Relaxed structures from a DFT study of atomic B adsorbed on Ir(211) precovered with 14.6 F per nm²

They can include metastable forms and reference structures, such as a clean host or a free molecule. Learned potentials proposed many of the starting structures, and made any amorphous part.

A slab (F16Ir72), relaxed in rev-vdW-DF2 with the first 36 atoms held:
88
Lattice="10.5678 0 0 -2.1136 10.3543 0 0 0 25" pbc="T T F"
Ir 9.511 0.863 6
Ir 7.397 2.589 6
Ir 5.284 4.314 6
Ir 3.17 6.04 6
Ir 1.057 7.766 6
Ir -1.057 9.492 6
Ir 3.523 0 6.788
Ir 1.409 1.726 6.788
Ir -0.705 3.451 6.788
Ir 7.75 5.177 6.788
Ir 5.636 6.903 6.788
Ir 3.523 8.629 6.788
Ir 5.988 0.863 7.575
Ir 3.875 2.589 7.575
Ir 1.761 4.314 7.575
Ir -0.352 6.04 7.575
Ir 8.102 7.766 7.575
Ir 5.988 9.492 7.575
Ir 0 0 8.363
Ir 8.454 1.726 8.363
Ir 6.341 3.451 8.363
Ir 4.227 5.177 8.363
Ir 2.114 6.903 8.363
Ir 0 8.629 8.363
Ir 2.466 0.863 9.151
Ir 0.352 2.589 9.151
Ir 8.806 4.314 9.151
Ir 6.693 6.04 9.151
Ir 4.579 7.766 9.151
Ir 2.466 9.492 9.151
Ir 7.045 0 9.938
Ir 4.932 1.726 9.938
Ir 2.818 3.451 9.938
Ir 0.705 5.177 9.938
Ir -1.409 6.903 9.938
Ir 7.045 8.629 9.938
Ir 9.495 0.844 10.729
Ir 7.384 2.563 10.732
Ir 5.285 4.29 10.703
Ir 3.163 6.031 10.682
Ir 1.033 7.762 10.703
Ir -1.079 9.473 10.732
Ir 1.401 1.716 11.505
Ir 9.856 3.441 11.505
Ir 7.734 5.165 11.504
Ir 5.614 6.879 11.504
Ir 3.504 8.601 11.504
Ir 1.401 10.336 11.504
Ir 3.884 2.582 12.3
Ir 1.766 4.32 12.33
Ir -0.36 6.048 12.3
Ir 5.969 9.467 12.346
Ir 6.002 0.841 12.353
Ir 8.079 7.774 12.353
Ir 6.381 3.494 13.05
Ir 4.207 5.154 13.007
Ir 2.096 6.879 13.007
Ir 0.034 8.676 13.05
Ir 0.036 0.06 13.054
Ir 8.506 1.772 13.054
Ir 2.498 0.898 13.791
Ir 0.39 2.634 13.794
Ir 8.835 4.352 13.791
Ir 6.658 6.039 13.803
Ir 4.536 7.712 13.807
Ir 2.473 9.457 13.803
Ir 4.85 1.638 14.605
Ir 2.923 3.487 14.581
Ir 0.72 5.287 14.581
Ir 9.09 6.804 14.605
Ir 6.911 8.501 14.629
Ir 4.834 10.197 14.629
F 8.237 1.421 15.089
F 6.166 3.148 15.106
F -0.262 8.396 15.106
F 8.199 10.08 15.089
F 2.144 0.524 15.637
F 8.539 3.93 15.637
F 6.248 5.583 15.623
F 4.086 7.161 15.596
F 2.107 8.964 15.623
F 0.164 2.357 15.68
F 2.275 4.942 15.916
F 5.826 0.703 16.192
F 3.729 2.628 16.228
F -0.283 5.904 16.228
F 7.979 7.574 16.192
F 5.818 9.281 16.241

A slab (F16Ir72), relaxed in rev-vdW-DF2 with the first 36 atoms held:
88
Lattice="10.5678 0 0 -2.1136 10.3543 0 0 0 25" pbc="T T F"
Ir 9.511 0.863 6
Ir 7.397 2.589 6
Ir 5.284 4.314 6
Ir 3.17 6.04 6
Ir 1.057 7.766 6
Ir -1.057 9.492 6
Ir 3.523 0 6.788
Ir 1.409 1.726 6.788
Ir -0.705 3.451 6.788
Ir 7.75 5.177 6.788
Ir 5.636 6.903 6.788
Ir 3.523 8.629 6.788
Ir 5.988 0.863 7.575
Ir 3.875 2.589 7.575
Ir 1.761 4.314 7.575
Ir -0.352 6.04 7.575
Ir 8.102 7.766 7.575
Ir 5.988 9.492 7.575
Ir 0 0 8.363
Ir 8.454 1.726 8.363
Ir 6.341 3.451 8.363
Ir 4.227 5.177 8.363
Ir 2.114 6.903 8.363
Ir 0 8.629 8.363
Ir 2.466 0.863 9.151
Ir 0.352 2.589 9.151
Ir 8.806 4.314 9.151
Ir 6.693 6.04 9.151
Ir 4.579 7.766 9.151
Ir 2.466 9.492 9.151
Ir 7.045 0 9.938
Ir 4.932 1.726 9.938
Ir 2.818 3.451 9.938
Ir 0.705 5.177 9.938
Ir -1.409 6.903 9.938
Ir 7.045 8.629 9.938
Ir 9.489 0.845 10.732
Ir 7.382 2.57 10.73
Ir 5.271 4.289 10.731
Ir 3.172 6.016 10.703
Ir 1.05 7.757 10.682
Ir -1.081 9.489 10.703
Ir 1.401 1.708 11.504
Ir 9.856 3.444 11.506
Ir 7.744 5.168 11.506
Ir 5.621 6.892 11.505
Ir 3.5 8.606 11.504
Ir 1.392 10.328 11.504
Ir 5.971 0.84 12.348
Ir 1.772 4.309 12.3
Ir -0.346 6.048 12.333
Ir 8.095 7.775 12.3
Ir 3.889 2.568 12.352
Ir 5.966 9.501 12.352
Ir 2.095 6.882 13.008
Ir -0.017 8.606 13.008
Ir 0.035 0.049 13.05
Ir 8.491 1.787 13.054
Ir 6.394 3.5 13.054
Ir 4.269 5.221 13.05
Ir 2.474 0.829 13.803
Ir 0.385 2.624 13.791
Ir 8.846 4.362 13.796
Ir 6.722 6.079 13.791
Ir 4.545 7.766 13.803
Ir 2.424 9.44 13.808
Ir 4.833 1.572 14.63
Ir 2.74 3.364 14.602
Ir 0.817 5.211 14.582
Ir -1.397 7.02 14.582
Ir 6.976 8.534 14.603
Ir 4.801 10.226 14.63
F 8.202 1.453 15.089
F 6.125 3.149 15.089
F 4.057 4.874 15.105
F 8.192 10.126 15.105
F 2.107 0.336 15.624
F 0.033 2.253 15.638
F 6.428 5.66 15.638
F 4.134 7.309 15.623
F 1.976 8.892 15.599
F 8.618 4.084 15.68
F 0.158 6.663 15.913
F 5.821 0.657 16.238
F 3.713 2.43 16.194
F 1.623 4.358 16.231
F 8.173 7.638 16.231
F 5.867 9.301 16.194

A slab (F16Ir72), relaxed in rev-vdW-DF2 with the first 36 atoms held:
88
Lattice="10.5678 0 0 -2.1136 10.3543 0 0 0 25" pbc="T T F"
Ir 9.511 0.863 6
Ir 7.397 2.589 6
Ir 5.284 4.314 6
Ir 3.17 6.04 6
Ir 1.057 7.766 6
Ir -1.057 9.492 6
Ir 3.523 0 6.788
Ir 1.409 1.726 6.788
Ir -0.705 3.451 6.788
Ir 7.75 5.177 6.788
Ir 5.636 6.903 6.788
Ir 3.523 8.629 6.788
Ir 5.988 0.863 7.575
Ir 3.875 2.589 7.575
Ir 1.761 4.314 7.575
Ir -0.352 6.04 7.575
Ir 8.102 7.766 7.575
Ir 5.988 9.492 7.575
Ir 0 0 8.363
Ir 8.454 1.726 8.363
Ir 6.341 3.451 8.363
Ir 4.227 5.177 8.363
Ir 2.114 6.903 8.363
Ir 0 8.629 8.363
Ir 2.466 0.863 9.151
Ir 0.352 2.589 9.151
Ir 8.806 4.314 9.151
Ir 6.693 6.04 9.151
Ir 4.579 7.766 9.151
Ir 2.466 9.492 9.151
Ir 7.045 0 9.938
Ir 4.932 1.726 9.938
Ir 2.818 3.451 9.938
Ir 0.705 5.177 9.938
Ir -1.409 6.903 9.938
Ir 7.045 8.629 9.938
Ir 9.494 0.838 10.732
Ir 7.383 2.563 10.72
Ir 5.261 4.296 10.721
Ir 3.149 6.019 10.732
Ir 1.036 7.738 10.732
Ir -1.08 9.465 10.732
Ir 7.735 5.16 11.432
Ir 1.406 1.71 11.504
Ir -0.699 3.423 11.475
Ir 5.607 6.902 11.475
Ir 3.508 8.623 11.504
Ir 1.401 10.344 11.501
Ir 5.987 0.86 12.328
Ir 3.873 2.587 12.328
Ir 1.752 4.32 12.348
Ir -0.344 6.062 12.337
Ir 8.121 7.778 12.335
Ir 5.996 9.484 12.348
Ir 0.036 0.05 13.049
Ir 8.483 1.775 13.048
Ir 6.374 3.492 13.043
Ir 4.269 5.215 13.048
Ir 2.156 6.948 13.049
Ir 0.044 8.682 13.047
Ir 8.789 4.323 13.731
Ir 6.705 6.024 13.731
Ir 2.491 0.888 13.803
Ir 0.358 2.606 13.802
Ir 4.595 7.775 13.802
Ir 2.485 9.521 13.802
Ir 4.89 1.674 14.61
Ir 2.756 3.365 14.61
Ir 0.557 5.058 14.611
Ir 9.014 6.727 14.616
Ir 6.959 8.459 14.611
Ir 4.859 10.278 14.61
F 8.214 1.528 15.12
F 4.08 4.903 15.12
F 1.849 6.619 15.082
F -0.264 8.306 15.069
F 8.23 10.038 15.082
F 6.196 3.274 15.153
F 2.138 0.446 15.633
F -0.004 2.185 15.645
F 4.256 7.336 15.645
F 2.123 9.087 15.633
F 5.886 0.747 16.209
F 3.782 2.465 16.208
F 1.655 4.19 16.184
F -0.55 5.803 16.243
F 7.91 7.525 16.244
F 5.888 9.364 16.183

A slab (F16Ir72), relaxed in rev-vdW-DF2 with the first 36 atoms held:
88
Lattice="10.5678 0 0 -2.1136 10.3543 0 0 0 25" pbc="T T F"
Ir 9.511 0.863 6
Ir 7.397 2.589 6
Ir 5.284 4.314 6
Ir 3.17 6.04 6
Ir 1.057 7.766 6
Ir -1.057 9.492 6
Ir 3.523 0 6.788
Ir 1.409 1.726 6.788
Ir -0.705 3.451 6.788
Ir 7.75 5.177 6.788
Ir 5.636 6.903 6.788
Ir 3.523 8.629 6.788
Ir 5.988 0.863 7.575
Ir 3.875 2.589 7.575
Ir 1.761 4.314 7.575
Ir -0.352 6.04 7.575
Ir 8.102 7.766 7.575
Ir 5.988 9.492 7.575
Ir 0 0 8.363
Ir 8.454 1.726 8.363
Ir 6.341 3.451 8.363
Ir 4.227 5.177 8.363
Ir 2.114 6.903 8.363
Ir 0 8.629 8.363
Ir 2.466 0.863 9.151
Ir 0.352 2.589 9.151
Ir 8.806 4.314 9.151
Ir 6.693 6.04 9.151
Ir 4.579 7.766 9.151
Ir 2.466 9.492 9.151
Ir 7.045 0 9.938
Ir 4.932 1.726 9.938
Ir 2.818 3.451 9.938
Ir 0.705 5.177 9.938
Ir -1.409 6.903 9.938
Ir 7.045 8.629 9.938
Ir 9.491 0.852 10.704
Ir 7.378 2.571 10.722
Ir 5.26 4.295 10.727
Ir 3.156 6.017 10.732
Ir 1.038 7.734 10.732
Ir -1.059 9.469 10.709
Ir 1.392 1.692 11.507
Ir 9.867 3.422 11.472
Ir 7.73 5.176 11.468
Ir 5.621 6.891 11.509
Ir 3.516 8.623 11.499
Ir 1.4 10.341 11.505
Ir 5.982 0.878 12.338
Ir 3.857 2.579 12.34
Ir -0.32 6.051 12.329
Ir 8.109 7.765 12.334
Ir 5.995 9.486 12.317
Ir 1.753 4.302 12.353
Ir 8.489 1.764 13.039
Ir 4.263 5.214 13.049
Ir 0.033 8.677 13.044
Ir 8.431 10.331 13.027
Ir 6.384 3.513 13.052
Ir 2.177 6.954 13.053
Ir 8.818 4.316 13.733
Ir 2.44 0.857 13.81
Ir 0.344 2.555 13.804
Ir 6.726 6.053 13.792
Ir 4.606 7.804 13.797
Ir 2.488 9.52 13.798
Ir 4.833 1.64 14.62
Ir 2.718 3.327 14.616
Ir 0.568 5.021 14.62
Ir 9.086 6.77 14.598
Ir 7.076 8.675 14.592
Ir 4.9 10.3 14.597
F 8.178 1.604 15.118
F 6.14 3.199 15.113
F 3.997 4.9 15.092
F 1.871 6.587 15.076
F -0.164 8.291 15.084
F 2.026 0.388 15.626
F -0.022 2.066 15.634
F 2.153 9.073 15.63
F 6.414 5.681 15.656
F 4.321 7.407 15.651
F 5.893 0.71 16.189
F 3.747 2.425 16.222
F 1.609 4.138 16.208
F -0.561 5.816 16.234
F 8.076 7.815 16.165
F 6.079 9.511 16.188

A slab (BF16Ir72), relaxed in rev-vdW-DF2 with the first 36 atoms held:
89
Lattice="10.5678 0 0 -2.1136 10.3543 0 0 0 22.5" pbc="T T F"
Ir 9.511 0.863 6
Ir 7.397 2.589 6
Ir 5.284 4.314 6
Ir 3.17 6.04 6
Ir 1.057 7.766 6
Ir -1.057 9.492 6
Ir 3.523 0 6.788
Ir 1.409 1.726 6.788
Ir -0.705 3.451 6.788
Ir 7.75 5.177 6.788
Ir 5.636 6.903 6.788
Ir 3.523 8.629 6.788
Ir 5.988 0.863 7.575
Ir 3.875 2.589 7.575
Ir 1.761 4.314 7.575
Ir -0.352 6.04 7.575
Ir 8.102 7.766 7.575
Ir 5.988 9.492 7.575
Ir 0 0 8.363
Ir 8.454 1.726 8.363
Ir 6.341 3.451 8.363
Ir 4.227 5.177 8.363
Ir 2.114 6.903 8.363
Ir 0 8.629 8.363
Ir 2.466 0.863 9.151
Ir 0.352 2.589 9.151
Ir 8.806 4.314 9.151
Ir 6.693 6.04 9.151
Ir 4.579 7.766 9.151
Ir 2.466 9.492 9.151
Ir 7.045 0 9.938
Ir 4.932 1.726 9.938
Ir 2.818 3.451 9.938
Ir 0.705 5.177 9.938
Ir -1.409 6.903 9.938
Ir 7.045 8.629 9.938
Ir 9.492 0.843 10.73
Ir 7.376 2.562 10.73
Ir 5.268 4.292 10.73
Ir 3.174 6.01 10.704
Ir 1.051 7.758 10.675
Ir -1.087 9.489 10.704
Ir 1.4 1.717 11.51
Ir 9.862 3.439 11.505
Ir 7.738 5.174 11.505
Ir 5.63 6.892 11.51
Ir 3.512 8.59 11.471
Ir 1.374 10.337 11.471
Ir 5.993 0.868 12.335
Ir 3.882 2.571 12.346
Ir -0.359 6.032 12.29
Ir 5.969 9.495 12.345
Ir 1.773 4.327 12.353
Ir 8.112 7.78 12.353
Ir 0.044 0.036 13.045
Ir 4.254 5.227 13.045
Ir 8.501 1.782 13.05
Ir 6.386 3.508 13.051
Ir 2.103 6.909 13.076
Ir 0.008 8.62 13.076
Ir 2.457 9.48 13.742
Ir 2.483 0.832 13.805
Ir 0.389 2.61 13.806
Ir 8.825 4.337 13.778
Ir 6.707 6.08 13.806
Ir 4.546 7.777 13.805
Ir 4.834 1.556 14.613
Ir 2.759 3.337 14.616
Ir 0.692 5.28 14.589
Ir -1.305 6.911 14.589
Ir 6.944 8.548 14.616
Ir 4.785 10.225 14.613
B 0.911 7.588 14.816
F 8.197 1.435 15.08
F 6.107 3.141 15.08
F 4.075 4.873 15.089
F 8.187 10.144 15.089
F 2.162 0.275 15.63
F 8.481 3.916 15.607
F 4.064 7.35 15.63
F 0.05 2.261 15.66
F 6.433 5.678 15.66
F 1.258 8.012 16.016
F 1.776 4.431 16.136
F 8.213 7.804 16.135
F 5.799 0.631 16.248
F 3.726 2.419 16.211
F -0.523 5.831 16.25
F 5.852 9.312 16.211

A slab (BF16Ir72), relaxed in rev-vdW-DF2 with the first 36 atoms held:
89
Lattice="10.5678 0 0 -2.1136 10.3543 0 0 0 22.5" pbc="T T F"
Ir 9.511 0.863 6
Ir 7.397 2.589 6
Ir 5.284 4.314 6
Ir 3.17 6.04 6
Ir 1.057 7.766 6
Ir -1.057 9.492 6
Ir 3.523 0 6.788
Ir 1.409 1.726 6.788
Ir -0.705 3.451 6.788
Ir 7.75 5.177 6.788
Ir 5.636 6.903 6.788
Ir 3.523 8.629 6.788
Ir 5.988 0.863 7.575
Ir 3.875 2.589 7.575
Ir 1.761 4.314 7.575
Ir -0.352 6.04 7.575
Ir 8.102 7.766 7.575
Ir 5.988 9.492 7.575
Ir 0 0 8.363
Ir 8.454 1.726 8.363
Ir 6.341 3.451 8.363
Ir 4.227 5.177 8.363
Ir 2.114 6.903 8.363
Ir 0 8.629 8.363
Ir 2.466 0.863 9.151
Ir 0.352 2.589 9.151
Ir 8.806 4.314 9.151
Ir 6.693 6.04 9.151
Ir 4.579 7.766 9.151
Ir 2.466 9.492 9.151
Ir 7.045 0 9.938
Ir 4.932 1.726 9.938
Ir 2.818 3.451 9.938
Ir 0.705 5.177 9.938
Ir -1.409 6.903 9.938
Ir 7.045 8.629 9.938
Ir 9.494 0.837 10.725
Ir 7.384 2.572 10.718
Ir 5.262 4.292 10.725
Ir 3.154 6.027 10.722
Ir 1.038 7.743 10.726
Ir -1.067 9.473 10.722
Ir 1.399 1.7 11.502
Ir -0.689 3.428 11.471
Ir 7.724 5.187 11.471
Ir 5.613 6.888 11.502
Ir 3.515 8.621 11.501
Ir 1.403 10.345 11.501
Ir 5.983 0.856 12.323
Ir 3.878 2.584 12.341
Ir 1.769 4.296 12.297
Ir 8.083 7.77 12.297
Ir 5.983 9.494 12.341
Ir -0.337 6.058 12.352
Ir 0.03 0.034 13.036
Ir 8.486 1.77 13.042
Ir 6.378 3.491 13.042
Ir 4.254 5.213 13.036
Ir 2.144 6.945 13.035
Ir 0.035 8.667 13.035
Ir 8.761 4.259 13.733
Ir 2.485 0.884 13.805
Ir 0.37 2.597 13.798
Ir 6.698 6.059 13.798
Ir 4.596 7.789 13.805
Ir 2.481 9.51 13.8
Ir 4.877 1.626 14.612
Ir 2.733 3.358 14.608
Ir 6.971 8.526 14.608
Ir 4.845 10.281 14.612
Ir 0.619 5.079 14.696
Ir 9.08 6.799 14.696
F 8.221 1.504 15.119
F 6.169 3.179 15.119
F 4.005 4.916 15.09
F 1.869 6.626 15.105
F -0.224 8.335 15.105
F 8.241 10.085 15.09
B 9.353 4.983 15.476
F 2.142 0.446 15.639
F 0.015 2.18 15.649
F 6.36 5.627 15.649
F 4.236 7.365 15.639
F 2.126 9.075 15.633
F 5.873 0.721 16.228
F 3.789 2.462 16.193
F 1.686 4.198 16.247
F 8.002 7.669 16.247
F 5.881 9.383 16.193

A slab (F16Ir72), relaxed in rev-vdW-DF2 with the first 36 atoms held:
88
Lattice="10.5678 0 0 -2.1136 10.3543 0 0 0 22.5" pbc="T T F"
Ir 9.511 0.863 6
Ir 7.397 2.589 6
Ir 5.284 4.314 6
Ir 3.17 6.04 6
Ir 1.057 7.766 6
Ir -1.057 9.492 6
Ir 3.523 0 6.788
Ir 1.409 1.726 6.788
Ir -0.705 3.451 6.788
Ir 7.75 5.177 6.788
Ir 5.636 6.903 6.788
Ir 3.523 8.629 6.788
Ir 5.988 0.863 7.575
Ir 3.875 2.589 7.575
Ir 1.761 4.314 7.575
Ir -0.352 6.04 7.575
Ir 8.102 7.766 7.575
Ir 5.988 9.492 7.575
Ir 0 0 8.363
Ir 8.454 1.726 8.363
Ir 6.341 3.451 8.363
Ir 4.227 5.177 8.363
Ir 2.114 6.903 8.363
Ir 0 8.629 8.363
Ir 2.466 0.863 9.151
Ir 0.352 2.589 9.151
Ir 8.806 4.314 9.151
Ir 6.693 6.04 9.151
Ir 4.579 7.766 9.151
Ir 2.466 9.492 9.151
Ir 7.045 0 9.938
Ir 4.932 1.726 9.938
Ir 2.818 3.451 9.938
Ir 0.705 5.177 9.938
Ir -1.409 6.903 9.938
Ir 7.045 8.629 9.938
Ir 9.496 0.839 10.729
Ir 7.382 2.569 10.721
Ir 5.264 4.295 10.729
Ir 3.157 6.026 10.725
Ir 1.034 7.738 10.729
Ir -1.068 9.475 10.725
Ir 1.402 1.702 11.507
Ir 9.862 3.425 11.469
Ir 7.724 5.171 11.469
Ir 5.614 6.891 11.507
Ir 3.51 8.613 11.505
Ir 1.397 10.339 11.505
Ir 5.986 0.859 12.322
Ir 3.881 2.585 12.35
Ir 1.77 4.293 12.282
Ir -0.339 6.056 12.313
Ir 8.079 7.769 12.282
Ir 5.983 9.497 12.35
Ir 0.031 0.038 13.047
Ir 8.484 1.778 13.04
Ir 6.386 3.491 13.04
Ir 4.258 5.215 13.047
Ir 2.149 6.942 13.051
Ir 0.031 8.671 13.051
Ir 2.482 0.884 13.809
Ir 0.346 2.622 13.796
Ir 8.834 4.349 13.754
Ir 6.728 6.04 13.796
Ir 4.597 7.786 13.809
Ir 2.48 9.509 13.802
Ir 4.885 1.623 14.617
Ir 2.696 3.382 14.605
Ir 0.573 5.085 14.578
Ir 9.095 6.755 14.578
Ir 7.002 8.495 14.605
Ir 4.84 10.288 14.617
F 8.215 1.524 15.111
F 6.189 3.177 15.111
F 3.99 4.916 15.098
F 1.821 6.626 15.111
F -0.215 8.287 15.111
F 8.244 10.071 15.098
F 2.136 0.449 15.642
F -0.023 2.199 15.64
F 6.386 5.595 15.64
F 4.24 7.36 15.642
F 2.126 9.075 15.635
F 5.874 0.722 16.239
F 3.775 2.484 16.17
F 1.529 4.228 16.199
F 8.064 7.521 16.199
F 5.906 9.372 16.17
